Relaxed structures from a DFT study of these cases:
- Al on In's site with added H near the interface of amorphous Al2O3 on bixbyite In2O3(001)
- Al on In's site near the interface of amorphous Al2O3 on bixbyite In2O3(001)

They can include metastable forms and reference structures, such as a clean host or a free molecule. Learned potentials proposed many of the starting structures, and made any amorphous part.

A periodic cell (Al45In47O138), relaxed in HSE06:
230
Lattice="10.1571 0 0 0 10.1571 0 0 0 26.5713" pbc="T T T"
O 1.563 1.074 -0.001
O 9.565 3.158 0.015
O 6.493 3.935 0.213
O 1.938 4.478 0.182
O 3.856 9.424 0.35
In 2.653 7.721 0.923
In 0.095 4.915 1.033
In 7.595 7.707 1.147
In 0.203 9.792 1.095
In 7.869 2.643 1.166
In 2.711 2.789 1.198
In 5.309 5.381 1.205
In 5.261 0.525 1.266
O 9.302 1.2 2.135
O 1.175 6.391 2.137
O 6.304 9.056 2.141
O 4.179 4.01 2.25
O 3.986 6.754 2.303
O 1.705 9.12 2.429
O 8.754 4.113 2.497
O 6.758 6.297 2.515
O 9.059 8.621 2.481
O 3.643 1.318 2.552
O 6.479 1.686 2.657
O 1.372 3.6 2.658
In 7.816 0.093 3.343
In 2.637 5.217 3.308
In 9.978 2.664 3.685
In 0.475 7.727 3.65
In 5.499 7.726 3.653
In 4.898 2.659 3.768
In 2.647 0.138 3.99
In 7.781 5.209 4.051
O 6.426 3.67 4.841
O 9.095 6.795 4.82
O 3.999 8.706 4.757
O 8.738 1.262 4.888
O 1.341 1.698 4.851
O 3.642 4.127 4.924
O 1.721 6.34 4.885
O 6.777 9.169 4.863
O 6.31 6.427 5.239
O 1.241 9.104 5.218
O 4.08 1.323 5.288
O 9.198 4.027 5.272
In 0.147 0.499 6.234
In 2.675 2.703 6.24
In 7.77 2.695 6.233
In 5.206 4.896 6.242
In 0.145 5.582 6.233
In 2.662 7.772 6.215
In 7.743 7.774 6.214
In 5.223 9.96 6.203
O 6.333 1.361 7.182
O 1.255 4.054 7.243
O 4.085 6.437 7.215
O 9.169 9.131 7.191
O 3.633 9.207 7.546
O 1.699 1.298 7.603
O 6.794 4.131 7.583
O 8.724 6.371 7.577
O 6.404 8.755 7.633
O 9.11 1.75 7.669
O 4.015 3.673 7.689
O 1.325 6.82 7.655
In 7.749 0.179 8.408
In 2.666 5.249 8.454
In 4.853 7.801 8.746
In 0.48 2.725 8.799
In 5.574 2.716 8.774
In 9.944 7.802 8.766
In 2.671 0.185 9.103
In 7.756 5.269 9.113
O 6.801 1.323 9.932
O 4.008 1.76 9.938
O 6.402 6.847 9.862
O 1.318 8.788 9.885
O 9.11 3.703 9.962
O 1.684 4.158 10.032
O 3.623 6.399 9.982
O 8.723 9.236 9.953
O 6.356 4.087 10.337
O 4.081 9.17 10.308
O 1.247 1.388 10.373
O 9.181 6.46 10.351
In 5.213 0.541 11.275
In 7.781 2.772 11.331
In 5.236 5.637 11.283
In 7.733 7.812 11.292
In 2.662 7.857 11.294
In 0.11 10.029 11.322
In 2.658 2.714 11.358
In 0.094 4.921 11.389
O 4.112 4.083 12.232
O 6.302 9.16 12.212
O 9.185 1.458 12.381
O 1.237 6.464 12.351
O 6.424 1.79 12.585
O 6.824 6.318 12.606
O 1.666 9.211 12.648
O 4.032 6.927 12.686
O 9.088 8.797 12.665
O 3.617 1.361 12.824
O 1.352 3.703 12.819
O 8.705 4.31 12.865
In 2.737 5.337 13.405
In 7.684 0.188 13.479
In 4.966 2.736 13.775
In 0.32 7.697 13.809
In 5.493 7.881 13.875
In 10.006 2.75 13.972
Al 7.644 5.437 13.977
In 2.539 0.089 14.257
O 8.793 6.674 14.736
O 6.758 3.888 14.782
O 7.03 8.924 14.824
O 3.998 4.469 14.886
O 4.274 9.316 14.901
O 1.077 1.376 15.073
O 6.214 6.292 15.145
O 8.694 1.051 15.168
O 5.991 1.572 15.243
O 2.116 6.285 15.229
O 1.089 8.852 15.393
O 9.125 3.551 15.698
Al 7.592 2.406 15.756
Al 5.58 4.8 15.768
Al 7.931 7.874 15.851
Al 4.881 0.434 15.996
Al 10.097 0.129 16.065
O 3.401 1.382 16.208
Al 2.933 4.954 16.343
O 1.49 3.903 16.37
Al 1.873 2.133 16.728
Al 1.63 7.27 16.667
O 9.1 8.927 16.801
Al 9.884 4.695 16.888
O 4.669 4.158 17.144
O 0.098 6.454 17.177
O 6.985 7.597 17.316
O 7.917 4.934 17.432
O 0.633 1.033 17.509
O 7.391 2.176 17.536
O 5.655 10.066 17.454
O 2.964 6.214 17.608
O 1.385 8.496 17.979
Al 9.775 8.104 18.298
Al 7.442 6.293 18.378
Al 5.867 8.512 18.373
O 2.448 2.837 18.466
Al 8.073 3.502 18.512
O 9.864 3.886 18.546
Al 6.571 0.936 18.637
Al 4.186 3.241 18.563
O 4.202 8.204 18.842
O 5.916 6.431 19.202
Al 2.588 8.711 19.232
Al 0.741 0.663 19.257
Al 3.862 6.399 19.278
O 5.021 1.832 19.363
O 8.736 7 19.417
Al 1.165 3.527 19.537
O 6.832 9.471 19.494
O 9.699 9.51 19.568
O 2.45 0.232 19.721
O 6.875 3.925 19.701
O 4.197 4.562 19.717
O 7.731 1.486 20.01
O 2.253 7.239 20.11
O 0.352 2.092 20.25
Al 5.9 5.272 20.611
Al 8.207 9.865 20.623
Al 3.946 0.987 20.75
O 1.853 4.697 20.677
Al 6.49 2.568 20.909
O 4.411 6.354 21.189
Al 8.498 6.83 21.219
Al 1.579 6.312 21.433
O 3.088 2.395 21.507
Al 3.622 4.188 21.494
Al 9.316 2.256 21.622
O 5.56 1.205 21.724
O 7.269 5.709 21.68
O 5.442 3.92 21.794
O 7.821 8.408 21.765
O 3.742 9.482 21.767
O 10.013 6.181 21.917
O 9.14 0.519 22.026
O 7.789 2.973 22.08
Al 4.011 7.718 22.209
O 0.215 3.386 22.553
O 2.373 7.287 22.746
O 1.468 0.917 22.946
Al 1.89 2.779 22.915
Al 6.92 4.221 23.08
O 2.83 4.406 23.091
Al 2.93 10.139 23.185
Al 9.963 4.981 23.334
Al 6.915 8.32 23.338
Al 10.141 0.039 23.402
Al 5.709 1.187 23.476
O 5.213 7.746 23.52
O 0.122 8.533 23.939
O 6.875 10.027 23.996
O 4.086 0.912 24.118
O 8.434 4.716 24.105
O 6.163 2.719 24.178
O 6.12 5.385 24.16
O 7.952 7.417 24.414
O 0.907 5.819 24.469
Al 1.764 7.62 24.481
O 2.523 9.278 24.613
O 1.666 2.978 24.686
O 9.467 1.002 24.789
Al 4.849 6.34 24.918
Al 2.412 4.735 25.016
Al 7.51 5.839 25.206
Al 7.901 0.325 25.397
O 3.154 6.775 25.373
Al 9.457 7.784 25.398
O 4.207 4.587 25.549
Al 0.442 2.166 25.622
Al 5.315 3.205 25.644
Al 3.207 0.412 25.746
O 6.067 6.712 26.289
O 0.888 8.035 26.311
O 8.613 9.13 26.332
O 4.212 1.942 26.444
O 6.924 1.136 26.548
O 8.805 6.331 26.505

A periodic cell (Al45In47O138, charge +2), relaxed in HSE06:
230
Lattice="10.1571 0 0 0 10.1571 0 0 0 26.5713" pbc="T T T"
O 9.585 3.24 0.001
O 6.444 4.002 0.173
O 1.95 4.506 0.287
O 3.87 9.499 0.364
In 2.681 7.793 0.964
In 7.87 2.698 1.128
In 0.081 4.962 1.098
In 0.215 9.85 1.089
In 7.617 7.766 1.159
In 5.295 0.578 1.255
In 2.715 2.792 1.258
In 5.36 5.44 1.278
O 9.312 1.249 2.118
O 1.193 6.436 2.161
O 6.317 9.1 2.152
O 4.199 4.05 2.26
O 4.008 6.8 2.339
O 1.715 9.175 2.433
O 8.744 4.135 2.501
O 6.802 6.348 2.544
O 9.078 8.669 2.493
O 3.67 1.344 2.569
O 6.503 1.735 2.643
O 1.38 3.63 2.706
In 7.825 0.127 3.338
In 2.656 5.248 3.322
In 9.984 2.671 3.691
In 0.484 7.761 3.663
In 5.525 7.763 3.675
In 4.922 2.679 3.775
In 2.675 0.152 4.004
In 7.799 5.221 4.074
O 9.119 6.8 4.837
O 4.017 8.717 4.785
O 8.753 1.265 4.891
O 1.354 1.696 4.857
O 6.449 3.673 4.864
O 3.664 4.138 4.934
O 1.74 6.351 4.905
O 6.798 9.185 4.885
O 1.266 9.102 5.232
O 4.11 1.328 5.301
O 9.211 4.027 5.286
O 6.327 6.431 5.256
In 0.162 0.487 6.224
In 2.695 2.701 6.226
In 7.789 2.683 6.239
In 5.225 4.892 6.246
In 0.172 5.575 6.232
In 2.685 7.767 6.227
In 7.761 7.768 6.216
In 5.239 9.952 6.22
O 6.356 1.338 7.208
O 1.282 4.045 7.247
O 4.117 6.426 7.242
O 9.191 9.114 7.201
O 1.728 1.279 7.604
O 6.802 4.11 7.607
O 8.736 6.356 7.598
O 3.668 9.182 7.574
O 9.127 1.718 7.67
O 4.033 3.652 7.697
O 1.352 6.801 7.677
O 6.429 8.717 7.674
In 7.775 0.144 8.406
In 2.703 5.231 8.449
In 0.517 2.691 8.761
In 5.583 2.691 8.766
In 4.888 7.76 8.774
In 9.958 7.779 8.754
In 2.699 0.164 9.092
In 7.768 5.237 9.111
O 6.816 1.273 9.947
O 9.14 3.665 9.903
O 1.341 8.758 9.886
O 4.043 1.735 9.968
O 1.737 4.118 10.034
O 3.667 6.343 10.015
O 6.426 6.796 9.985
O 8.739 9.193 9.976
O 4.104 9.142 10.324
O 1.276 1.361 10.379
O 6.365 4.042 10.375
O 9.188 6.422 10.372
In 5.243 0.493 11.271
In 7.822 2.697 11.259
In 0.153 4.877 11.294
In 7.778 7.748 11.323
In 2.687 7.826 11.268
In 0.145 9.981 11.29
In 2.687 2.669 11.359
In 5.289 5.577 11.374
O 6.325 9.082 12.222
O 1.208 6.45 12.334
O 9.213 1.378 12.368
O 4.119 4.042 12.354
O 6.495 1.745 12.613
O 8.745 4.186 12.692
O 4.038 6.888 12.673
O 9.102 8.754 12.679
O 1.675 9.165 12.664
O 3.656 1.326 12.85
O 1.401 3.686 12.806
O 6.806 6.16 12.968
In 7.722 0.11 13.424
In 2.682 5.362 13.378
In 5.042 2.716 13.736
In 0.346 7.691 13.81
In 10.027 2.707 13.888
In 5.516 7.805 13.852
Al 8.072 5.162 14.059
In 2.553 0.06 14.249
O 8.725 6.744 14.763
O 4.222 4.848 14.869
O 7.003 8.907 14.853
O 4.218 9.127 14.905
O 6.788 3.782 14.983
O 1.033 1.365 15.051
O 8.66 1.139 15.171
O 5.803 1.406 15.214
O 9.302 4.192 15.223
O 2.067 6.271 15.232
O 5.071 5.909 15.448
O 1.05 8.85 15.424
Al 7.306 2.117 15.738
Al 8.019 7.978 15.898
Al 4.788 0.208 16.039
Al 10.112 0.15 16.082
O 3.317 1.175 16.192
O 1.657 3.86 16.241
Al 5.986 4.627 16.359
Al 3.058 5.005 16.355
Al 0.056 4.763 16.617
Al 1.895 2.078 16.702
Al 1.591 7.304 16.666
O 9.089 9.013 16.878
O 4.537 3.935 17.084
O 0.036 6.484 17.091
O 6.942 7.463 17.188
O 7.423 4.859 17.37
O 0.607 1.06 17.5
O 7.276 2.114 17.496
O 5.582 9.901 17.505
O 2.771 6.137 17.66
O 1.403 8.485 18.021
O 9.763 3.926 18.206
O 2.361 2.796 18.415
Al 8.005 3.452 18.425
Al 7.566 6.317 18.369
Al 9.815 8.192 18.382
Al 5.809 8.287 18.511
Al 4.089 3.151 18.592
Al 6.477 0.814 18.675
O 4.102 8.014 18.921
Al 0.735 0.747 19.267
O 4.953 1.77 19.341
Al 1.046 3.632 19.334
O 6.178 6.602 19.341
Al 2.57 8.731 19.341
Al 3.294 6.219 19.428
O 8.865 6.983 19.402
O 6.833 9.384 19.499
O 4.247 4.554 19.631
O 9.704 9.585 19.579
O 2.421 0.283 19.743
O 6.927 3.932 19.698
O 7.656 1.456 19.973
O 0.243 2.243 20.136
O 1.83 4.941 20.186
O 2.097 7.363 20.317
Al 5.937 5.348 20.582
Al 8.201 9.866 20.635
Al 3.929 1.01 20.788
Al 6.499 2.59 20.911
O 4.283 6.284 21.174
Al 8.558 6.819 21.25
Al 3.712 4.242 21.417
O 3.099 2.493 21.485
Al 9.294 2.301 21.605
Al 1.656 6.187 21.649
O 5.542 1.25 21.722
O 7.301 5.711 21.701
O 5.46 3.968 21.763
O 7.876 8.408 21.771
O 3.727 9.523 21.765
O 9.171 0.564 21.99
O 10.043 6.147 21.99
O 7.771 2.976 22.082
Al 3.987 7.736 22.19
O 0.166 3.426 22.505
O 2.491 4.693 22.629
Al 1.841 2.887 22.822
O 1.491 1.001 22.934
O 2.41 7.364 22.868
Al 6.945 4.258 23.091
Al 2.932 0.021 23.209
Al 6.938 8.334 23.339
Al 0.002 0.104 23.397
Al 9.969 4.991 23.407
Al 5.731 1.217 23.478
O 5.224 7.762 23.468
O 0.123 8.605 23.959
O 6.907 10.059 23.976
O 4.108 0.953 24.116
O 6.163 2.765 24.157
O 8.436 4.717 24.153
O 6.133 5.425 24.162
O 7.959 7.433 24.431
O 1.662 3.183 24.597
O 0.884 5.89 24.552
Al 1.77 7.726 24.553
O 2.51 9.374 24.661
O 9.493 1.089 24.771
Al 4.834 6.365 24.905
Al 2.33 4.892 25.191
Al 7.501 5.86 25.241
O 4.111 4.602 25.291
Al 7.933 0.379 25.381
Al 9.459 7.823 25.407
O 3.143 6.827 25.471
Al 0.477 2.28 25.583
Al 5.266 3.282 25.587
Al 3.231 0.496 25.761
O 6.035 6.731 26.297
O 0.892 8.1 26.336
O 8.625 9.184 26.329
O 4.217 2.02 26.443
O 1.591 1.194 26.539
O 6.945 1.186 26.528
O 8.798 6.377 26.537

A periodic cell (Al45In47O138, charge -1, net moment 1 μB), relaxed in HSE06:
230
Lattice="10.1571 0 0 0 10.1571 0 0 0 26.5713" pbc="T T T"
O 6.435 3.99 0.17
O 1.932 4.476 0.234
O 3.867 9.487 0.35
In 2.671 7.781 0.961
In 7.86 2.688 1.133
In 0.087 4.942 1.099
In 0.206 9.845 1.088
In 2.709 2.794 1.249
In 7.615 7.761 1.157
In 5.282 0.572 1.259
In 5.36 5.439 1.282
O 9.305 1.248 2.109
O 1.192 6.436 2.14
O 6.312 9.097 2.134
O 4.186 4.048 2.244
O 4.006 6.798 2.325
O 1.712 9.175 2.414
O 8.731 4.138 2.486
O 6.798 6.351 2.53
O 9.074 8.67 2.474
O 3.656 1.347 2.553
O 6.489 1.736 2.632
O 1.361 3.643 2.676
In 7.821 0.133 3.346
In 2.65 5.253 3.334
In 9.974 2.684 3.701
In 0.477 7.765 3.663
In 5.515 7.774 3.683
In 4.91 2.689 3.782
In 2.657 0.167 4.009
In 7.79 5.235 4.077
O 1.346 1.718 4.849
O 6.437 3.693 4.844
O 9.101 6.821 4.821
O 3.998 8.739 4.765
O 8.743 1.285 4.886
O 3.651 4.148 4.924
O 1.722 6.369 4.888
O 6.783 9.202 4.864
O 6.316 6.451 5.244
O 1.243 9.125 5.215
O 4.091 1.349 5.289
O 9.204 4.047 5.268
In 0.151 0.513 6.247
In 7.774 2.713 6.25
In 0.152 5.599 6.243
In 2.666 7.792 6.23
In 7.751 7.796 6.229
In 5.224 9.984 6.223
In 2.678 2.72 6.253
In 5.212 4.918 6.259
O 6.337 1.377 7.199
O 1.254 4.063 7.242
O 4.089 6.455 7.219
O 9.175 9.143 7.202
O 1.702 1.305 7.609
O 6.796 4.143 7.585
O 8.729 6.378 7.583
O 6.408 8.769 7.641
O 3.638 9.223 7.556
O 9.111 1.761 7.675
O 4.019 3.686 7.696
O 1.33 6.832 7.662
In 7.75 0.189 8.427
In 2.665 5.255 8.462
In 0.484 2.729 8.81
In 5.57 2.719 8.789
In 4.859 7.812 8.759
In 9.946 7.803 8.778
In 2.671 0.185 9.117
In 7.766 5.266 9.119
O 4.008 1.751 9.943
O 6.405 6.844 9.87
O 1.318 8.783 9.9
O 6.794 1.316 9.961
O 9.107 3.691 9.979
O 1.684 4.154 10.033
O 3.624 6.404 9.978
O 8.719 9.231 9.963
O 6.369 4.083 10.332
O 4.083 9.169 10.328
O 1.247 1.381 10.387
O 9.182 6.455 10.37
In 5.199 0.55 11.315
In 7.765 2.761 11.346
In 5.227 5.617 11.27
In 2.669 7.84 11.299
In 7.725 7.807 11.294
In 0.104 10.022 11.324
In 2.671 2.7 11.364
In 0.098 4.903 11.392
O 4.119 4.06 12.175
O 6.294 9.146 12.234
O 9.165 1.432 12.393
O 1.252 6.432 12.364
O 6.414 1.808 12.633
O 6.81 6.298 12.621
O 4.041 6.904 12.687
O 9.077 8.791 12.671
O 1.661 9.186 12.656
O 1.329 3.663 12.806
O 3.645 1.341 12.853
O 8.697 4.28 12.887
In 2.761 5.284 13.387
In 7.652 0.16 13.491
In 0.319 7.685 13.781
In 4.972 2.754 13.88
In 5.512 7.808 13.883
In 10.012 2.691 13.951
Al 7.652 5.409 13.965
In 2.594 0.036 14.236
O 8.81 6.654 14.698
O 3.924 4.316 14.811
O 6.815 3.814 14.877
O 7.025 8.886 14.853
O 4.282 9.216 14.926
O 1.121 1.321 15.058
O 8.741 0.99 15.169
O 6.309 6.242 15.191
O 2.216 6.257 15.245
O 6.039 1.442 15.261
O 1.098 8.793 15.402
Al 7.609 2.296 15.748
O 9.16 3.491 15.736
Al 7.927 7.811 15.854
Al 10.134 0.06 16.043
Al 4.932 0.301 16.028
O 3.469 1.297 16.222
Al 6.074 4.813 16.174
O 1.582 3.82 16.312
Al 3.058 4.898 16.272
Al 1.937 2.041 16.667
Al 10.136 4.574 16.747
Al 1.598 7.175 16.654
O 9.123 8.88 16.813
O 4.7 4.147 17.096
O 0.052 6.329 17.054
O 7.468 4.878 17.393
O 7.025 7.563 17.36
O 0.679 0.979 17.483
O 7.372 2.096 17.539
O 5.603 9.926 17.548
O 2.795 6.038 17.659
O 1.398 8.379 18.01
Al 9.794 8.142 18.333
O 2.465 2.795 18.415
Al 8.011 3.481 18.434
O 9.78 3.919 18.418
Al 7.561 6.303 18.424
Al 4.203 3.21 18.504
Al 5.849 8.322 18.543
Al 6.55 0.845 18.658
O 4.134 7.969 18.907
Al 0.768 0.676 19.234
Al 2.583 8.663 19.292
O 5.033 1.827 19.356
Al 1.135 3.557 19.379
Al 3.363 6.188 19.386
O 6.215 6.622 19.446
O 8.905 6.938 19.426
O 4.305 4.554 19.636
O 6.822 9.434 19.565
O 9.71 9.539 19.557
O 2.466 0.218 19.707
O 6.942 3.927 19.731
O 7.741 1.464 20.037
O 0.344 2.141 20.16
O 1.925 4.848 20.276
O 2.134 7.303 20.299
Al 5.939 5.319 20.61
Al 8.229 9.835 20.641
Al 3.942 1.002 20.744
Al 6.481 2.572 20.904
O 4.285 6.253 21.206
Al 8.568 6.774 21.243
Al 3.677 4.228 21.389
Al 9.249 2.248 21.519
O 3.092 2.459 21.477
Al 1.683 6.155 21.645
O 5.535 1.224 21.718
O 7.317 5.669 21.74
O 5.44 3.941 21.781
O 7.894 8.367 21.772
O 3.74 9.501 21.762
O 9.179 0.521 21.997
O 10.064 6.112 21.977
O 7.752 2.933 22.105
Al 3.988 7.718 22.181
O 0.142 3.387 22.446
O 2.503 4.655 22.689
Al 1.814 2.849 22.791
O 1.495 0.971 22.933
O 2.407 7.349 22.858
Al 6.946 4.23 23.087
Al 2.944 0.005 23.193
Al 6.944 8.305 23.326
Al 0.007 0.087 23.397
Al 9.97 4.945 23.38
Al 5.734 1.2 23.467
O 5.231 7.737 23.462
O 0.122 8.585 23.952
O 6.905 10.033 23.967
O 4.113 0.933 24.113
O 6.165 2.736 24.168
O 8.444 4.689 24.155
O 6.137 5.392 24.169
O 7.96 7.408 24.423
O 0.871 5.871 24.531
Al 1.77 7.707 24.544
O 1.617 3.153 24.566
O 2.514 9.356 24.645
O 9.486 1.067 24.768
Al 4.832 6.338 24.895
Al 2.32 4.855 25.129
Al 7.506 5.837 25.237
O 4.102 4.576 25.27
Al 7.925 0.36 25.375
O 3.145 6.809 25.447
Al 9.46 7.798 25.398
Al 0.461 2.262 25.58
Al 5.261 3.267 25.583
Al 3.227 0.482 25.75
O 6.029 6.714 26.284
O 0.893 8.079 26.314
O 8.623 9.164 26.311
O 4.209 2.008 26.431
O 1.587 1.178 26.52
O 6.941 1.168 26.522
O 8.795 6.362 26.529
O 9.569 3.222 26.565

A periodic cell (Al45HIn47O138, charge +1), relaxed in r2SCAN:
231
Lattice="10.1571 0 0 0 10.1571 0 0 0 26.5713" pbc="T T T"
O 6.496 4.032 0.121
O 1.965 4.53 0.26
O 3.879 9.477 0.348
In 2.675 7.778 0.946
In 7.875 2.7 1.116
In 0.087 4.967 1.076
In 7.597 7.763 1.132
In 0.209 9.841 1.061
In 5.287 0.584 1.249
In 2.704 2.801 1.227
In 5.343 5.439 1.248
O 9.311 1.252 2.1
O 1.19 6.451 2.139
O 6.308 9.109 2.13
O 4.194 4.048 2.229
O 4.001 6.804 2.33
O 1.712 9.182 2.411
O 3.654 1.354 2.545
O 8.731 4.151 2.481
O 6.781 6.356 2.52
O 9.064 8.673 2.462
O 6.495 1.758 2.627
O 1.363 3.647 2.673
In 7.821 0.14 3.321
In 2.643 5.264 3.308
In 0.468 7.782 3.643
In 9.961 2.7 3.678
In 5.502 7.784 3.658
In 4.904 2.698 3.762
In 2.64 0.183 3.986
In 7.777 5.253 4.053
O 1.328 1.736 4.84
O 6.42 3.714 4.832
O 9.086 6.845 4.809
O 3.987 8.754 4.753
O 8.722 1.301 4.878
O 3.635 4.167 4.91
O 1.712 6.38 4.88
O 6.772 9.223 4.853
O 6.3 6.472 5.239
O 1.223 9.143 5.21
O 4.071 1.369 5.282
O 9.189 4.064 5.262
In 0.131 0.536 6.226
In 2.657 2.742 6.226
In 7.754 2.736 6.224
In 5.194 4.937 6.234
In 0.134 5.624 6.216
In 2.647 7.811 6.201
In 7.731 7.818 6.206
In 5.207 10.001 6.193
O 6.308 1.405 7.18
O 1.229 4.086 7.222
O 4.067 6.474 7.195
O 9.154 9.169 7.187
O 3.608 9.25 7.536
O 1.676 1.333 7.599
O 6.774 4.163 7.572
O 8.708 6.403 7.567
O 1.311 6.861 7.647
O 6.387 8.797 7.626
O 9.083 1.791 7.666
O 3.991 3.706 7.681
In 7.72 0.226 8.396
In 2.638 5.279 8.429
In 4.823 7.842 8.722
In 9.927 7.832 8.749
In 5.539 2.741 8.767
In 0.455 2.76 8.786
In 2.643 0.209 9.095
In 7.736 5.296 9.093
O 6.366 6.873 9.82
O 3.969 1.781 9.929
O 1.288 8.811 9.893
O 8.697 9.288 9.939
O 6.759 1.339 9.954
O 9.074 3.717 9.971
O 1.656 4.187 10.01
O 3.581 6.434 9.951
O 6.33 4.117 10.317
O 9.151 6.497 10.35
O 4.054 9.191 10.313
O 1.209 1.414 10.374
In 5.169 5.644 11.224
In 7.678 7.885 11.214
In 5.152 0.58 11.301
In 2.627 2.727 11.35
In 7.715 2.793 11.327
In 2.645 7.865 11.284
In 0.081 10.06 11.307
In 0.07 4.942 11.353
O 4.087 4.068 12.156
O 6.237 9.18 12.231
O 1.224 6.459 12.347
O 9.118 1.463 12.399
O 6.776 6.43 12.527
O 6.379 1.836 12.633
O 9.049 8.823 12.65
O 4.006 6.898 12.669
O 1.642 9.228 12.653
O 1.257 3.691 12.772
O 3.593 1.339 12.855
O 8.582 4.341 12.87
In 7.619 0.161 13.449
In 2.718 5.281 13.387
Al 7.621 5.582 13.821
In 0.347 7.76 13.751
In 4.929 2.735 13.875
In 9.932 2.74 13.945
In 5.474 7.795 13.877
In 2.551 0.079 14.272
O 8.827 6.699 14.688
O 3.86 4.256 14.792
O 7.04 8.843 14.83
O 6.297 6.003 15.034
O 4.134 9.004 15.008
O 1.047 1.416 15.096
O 6.818 3.483 15.072
H 9.373 5.141 15.068
O 5.823 1.141 15.168
O 8.688 1.11 15.212
O 2.2 6.261 15.255
O 1.085 8.864 15.405
O 9.546 4.248 15.456
Al 7.234 1.93 15.809
Al 8.005 7.895 15.893
Al 4.773 0.09 16.097
Al 10.124 0.133 16.09
O 3.358 1.135 16.247
Al 6.193 4.685 16.198
Al 3.148 4.914 16.29
O 1.712 3.834 16.473
Al 1.726 7.295 16.647
Al 1.943 2.046 16.759
Al 0.239 4.744 16.929
O 9.131 8.941 16.855
O 4.744 4.105 17.093
O 0.15 6.495 17.169
O 7.029 7.471 17.293
O 7.566 4.812 17.394
O 0.635 1.029 17.535
O 7.335 2.01 17.564
O 2.881 6.095 17.643
O 5.606 9.847 17.567
O 1.489 8.49 17.995
Al 9.887 8.091 18.344
O 9.847 3.875 18.405
Al 7.603 6.253 18.412
O 2.518 2.72 18.496
Al 4.244 3.193 18.538
Al 8.053 3.404 18.45
Al 5.881 8.247 18.56
Al 6.534 0.769 18.719
O 4.167 7.97 18.963
Al 0.775 0.643 19.279
Al 2.62 8.68 19.343
O 5.047 1.781 19.359
Al 3.413 6.205 19.402
O 6.229 6.565 19.402
O 8.923 6.907 19.425
Al 1.188 3.493 19.453
O 4.328 4.55 19.643
O 6.866 9.354 19.566
O 9.752 9.483 19.586
O 6.961 3.883 19.717
O 2.48 0.229 19.751
O 7.741 1.414 20.028
O 0.343 2.111 20.203
O 1.944 4.826 20.299
O 2.116 7.281 20.271
Al 5.966 5.29 20.607
Al 8.26 9.797 20.659
Al 3.953 0.994 20.765
Al 6.518 2.541 20.918
O 4.312 6.256 21.206
Al 8.592 6.755 21.25
Al 3.705 4.223 21.416
O 3.113 2.459 21.496
Al 9.299 2.233 21.593
Al 1.693 6.15 21.649
O 5.558 1.202 21.724
O 7.338 5.647 21.73
O 5.468 3.92 21.781
O 7.916 8.341 21.787
O 3.759 9.483 21.766
O 9.193 0.499 22.016
O 10.08 6.095 21.989
O 7.786 2.919 22.107
Al 4.019 7.711 22.2
O 0.184 3.381 22.493
O 2.543 4.66 22.724
Al 1.861 2.844 22.835
O 2.42 7.349 22.85
O 1.51 0.965 22.943
Al 6.96 4.211 23.093
Al 2.953 10.142 23.198
Al 6.97 8.281 23.343
Al 0.028 0.062 23.41
Al 9.975 4.943 23.403
Al 5.749 1.174 23.475
O 5.246 7.73 23.486
O 0.128 8.557 23.95
O 6.922 10.012 23.973
O 4.123 0.92 24.114
O 6.182 2.72 24.161
O 8.452 4.652 24.17
O 6.142 5.38 24.163
O 7.972 7.358 24.433
Al 1.772 7.698 24.536
O 1.672 3.144 24.608
O 0.872 5.872 24.551
O 2.511 9.347 24.654
O 9.506 1.055 24.775
Al 4.851 6.351 24.888
Al 2.35 4.872 25.143
O 4.132 4.584 25.319
Al 7.506 5.78 25.265
Al 7.937 0.354 25.374
O 3.152 6.806 25.433
Al 9.465 7.764 25.396
Al 0.477 2.252 25.578
Al 5.289 3.266 25.577
Al 3.238 0.474 25.748
O 6.037 6.735 26.283
O 0.892 8.072 26.322
O 8.623 9.147 26.3
O 4.23 2.01 26.43
O 1.6 1.169 26.528
O 6.953 1.175 26.517
O 8.802 6.338 26.546
O 9.599 3.225 26.563
